Relaxed structures: GaSb/Al0.9375Ga0.0625As0.5625Sb0.4375 on AlAs0.55Sb0.45(001)

Each layer is strained to the substrate's lattice, and an alloy is one quasirandom cell.

Bulk Al0.9375Ga0.0625As0.5625Sb0.4375, strained in its (001) plane (15 Al, 9 As, 1 Ga and 7 Sb atoms), relaxed in r2SCAN+rVV10:
32
Lattice="8.3297 0 0 0 8.3297 0 0 0 11.7283" pbc="T T T"
Al 0.117 4.042 0.744
Al 0.008 0.115 0.847
Al 4.039 4.057 0.766
Al 4.157 0.097 0.869
As 2.067 0.047 2.23
As 6.265 0.063 2.221
As 2.064 4.112 2.244
Sb 6.256 4.13 2.228
Al 1.995 6.256 3.542
Al 6.354 6.378 3.64
Al 2.075 2.067 3.662
Al 6.251 1.977 3.761
As 4.131 2.034 5.062
As 0.033 2.05 5.069
As 0.044 6.29 5.072
Sb 4.142 6.283 5.082
Al 0.01 4.15 6.394
Al 0.109 0.028 6.503
Al 4.163 4.034 6.48
Ga 4.06 0.105 6.597
As 2.056 0.074 8.027
Sb 6.261 0.055 8.034
Sb 2.063 4.118 8.04
Sb 6.271 4.095 8.033
Al 2.081 6.377 9.405
Al 6.24 6.241 9.528
Al 2.067 1.976 9.614
Al 6.256 2.071 9.733
As 0.037 2.04 11.051
As 4.124 2.041 11.059
Sb 0.039 6.278 11.055
Sb 4.119 6.276 11.058

A superlattice of the two layers (23 Al, 15 As, 25 Ga and 33 Sb atoms), relaxed in r2SCAN:
96
Lattice="8.3297 0 0 0 8.3297 0 0 0 36.509" pbc="T T T"
Ga 0 4.168 0.684
Ga 0.024 8.326 0.712
Ga 4.14 0.085 0.798
Ga 4.166 4.076 0.761
Sb 6.268 0.012 2.312
Sb 2.065 4.152 2.312
Sb 6.267 4.15 2.31
Sb 2.06 0.015 2.357
Ga 2.056 2.095 3.927
Ga 6.277 2.081 3.909
Ga 2.083 6.237 3.896
Ga 6.247 6.247 3.882
Sb 4.17 2.085 5.472
Sb 8.327 2.086 5.522
Sb 4.168 6.244 5.476
Sb 8.327 6.244 5.478
Ga 4.166 0.001 7.061
Ga 4.167 4.163 7.065
Ga 8.328 4.176 7.081
Ga 0.001 8.319 7.076
Sb 2.086 4.167 8.655
Sb 6.244 4.167 8.654
Sb 2.086 8.327 8.654
Sb 6.245 8.327 8.654
Ga 2.083 2.082 10.24
Ga 6.248 2.085 10.234
Ga 2.085 6.247 10.243
Ga 6.246 6.245 10.237
Sb 4.169 2.086 11.821
Sb 8.326 2.087 11.822
Sb 4.169 6.244 11.819
Sb 8.327 6.243 11.821
Ga 8.317 0 13.398
Ga 0.002 4.165 13.415
Ga 4.165 4.168 13.408
Ga 4.179 8.327 13.393
Sb 2.087 8.325 14.948
Sb 2.088 4.17 14.997
Sb 6.244 4.169 14.997
Sb 6.244 8.325 15
Ga 2.098 2.057 16.538
Ga 6.236 2.086 16.577
Ga 6.247 6.244 16.595
Ga 2.083 6.274 16.559
Sb 0.02 2.064 18.112
Sb 4.148 2.064 18.165
Sb 0.018 6.267 18.16
Sb 4.147 6.268 18.164
Al 0.103 4.141 19.704
Al 4.054 4.169 19.742
Al 0.007 0.026 19.776
Al 4.164 8.328 19.816
As 2.064 0.013 21.174
As 6.272 0.022 21.177
As 2.06 4.151 21.201
Sb 6.26 4.16 21.211
Al 1.992 6.261 22.541
Al 2.074 2.066 22.592
Al 6.361 6.38 22.649
Al 6.255 1.968 22.697
As 0.035 2.047 24.019
As 4.131 2.031 24.009
As 0.047 6.291 24.075
Sb 4.142 6.281 24.075
Al 0.011 4.138 25.376
Al 0.107 0.038 25.487
Al 4.162 4.021 25.455
Ga 4.058 0.113 25.571
As 2.056 0.082 27.009
Sb 6.258 0.06 27.021
Sb 2.066 4.115 27.025
Sb 6.27 4.088 27.018
Al 2.081 6.384 28.39
Al 6.239 6.24 28.517
Al 2.068 1.976 28.606
Al 6.257 2.07 28.729
As 0.04 2.034 30.048
Sb 0.041 6.28 30.049
As 4.121 2.038 30.056
Sb 4.115 6.279 30.054
Al 0.125 4.038 31.465
Al 4.029 4.053 31.489
Al 0.007 0.115 31.587
Al 4.154 0.099 31.606
Sb 6.257 4.123 32.928
As 2.066 0.053 32.983
As 6.261 0.072 32.969
As 2.061 4.104 32.984
Al 1.989 6.25 34.284
Al 6.353 6.355 34.347
Al 2.074 2.072 34.436
Al 6.248 2.005 34.504
As 0.014 2.067 35.832
As 4.146 2.062 35.836
As 0.022 6.266 35.786
Sb 4.154 6.262 35.802
